Relaxed structures: P63/mmc InSe(0001) on R-3m RbDyS2(0001)

2 cells of InSe(0001) on 2 of RbDyS2(0001), with [11-20] along [11-20]; the film is strained by +0.4% and +0.4% in the plane and −0.2% along its normal. The learned potential PET-MAD placed the film on the substrate, for up to three pairs of terminations. DFT then relaxed up to 6 Å on each side of the interface, with the rest of the substrate held and the rest of the film rigid, and the same atoms of each slab alone.

The interface (6 Dy, 12 In, 6 Rb, 12 S and 12 Se atoms), relaxed in r2SCAN+rVV10:
48
Lattice="-2.0206 3.4999 0 -6.0619 -3.4999 0 0 0 60.48" pbc="T T F"
Rb -4.067 -0.015 6.56
S -6.06 -1.163 8.634
S -2.032 -1.171 8.61
Dy -4.064 -2.344 10.113
Dy -2.01 1.172 10.071
S -4.03 0.01 11.58
S -0.017 -0.007 11.578
Rb -6.062 -1.167 13.889
Rb -2.021 -1.167 13.889
S -4.041 -2.333 16.222
S -2.021 1.167 16.222
Dy -4.041 0 17.693
Dy 0 0 17.693
S -6.062 -1.167 19.165
S -2.021 -1.167 19.165
Rb -4.041 -2.333 21.498
Rb -2.021 1.167 21.498
S -6.053 -3.493 23.816
S -4.054 -0.006 23.814
Dy -6.082 -1.177 25.317
Dy -2.007 -1.157 25.28
S -2.029 1.163 26.741
S -4.038 -2.329 26.755
Rb -4.035 0.007 28.825
Se -3.967 -2.276 31.735
Se -1.956 1.222 31.692
In -6.013 -1.123 32.989
In -1.932 -1.098 32.991
In -6.002 -1.111 35.774
In -1.955 -1.107 35.774
Se -3.978 -2.276 37.024
Se -1.958 1.224 37.024
Se -5.995 -1.105 40.153
Se -1.954 -1.105 40.153
In -3.974 -2.272 41.414
In -1.954 1.228 41.414
In -3.977 -2.265 44.207
In -1.956 1.235 44.207
Se -5.997 -1.099 45.467
Se -1.956 -1.099 45.467
Se -3.977 -2.265 48.598
Se -1.957 1.235 48.598
In -5.998 -1.098 49.856
In -1.957 -1.098 49.856
In -5.987 -1.103 52.654
In -1.946 -1.103 52.654
Se -3.967 -2.27 53.914
Se -1.946 1.23 53.914

The strained slab of P63/mmc InSe(0001) alone (12 In and 12 Se atoms), relaxed in r2SCAN+rVV10:
24
Lattice="-2.0206 3.4999 0 -6.0619 -3.4999 0 0 0 35.84" pbc="T T F"
Se -3.975 -2.278 6.817
Se -1.955 1.222 6.817
In -5.995 -1.111 8.078
In -1.954 -1.111 8.078
In -6.006 -1.103 10.875
In -1.965 -1.103 10.875
Se -3.985 -2.27 12.132
Se -1.965 1.23 12.132
Se -6.002 -1.099 15.261
Se -1.961 -1.099 15.261
In -3.982 -2.267 16.522
In -1.961 1.233 16.522
In -3.984 -2.259 19.316
In -1.963 1.24 19.316
Se -6.004 -1.094 20.575
Se -1.963 -1.094 20.575
Se -3.984 -2.26 23.707
Se -1.964 1.24 23.707
In -6.005 -1.093 24.965
In -1.964 -1.093 24.965
In -5.994 -1.098 27.763
In -1.953 -1.098 27.763
Se -3.974 -2.265 29.023
Se -1.953 1.235 29.023
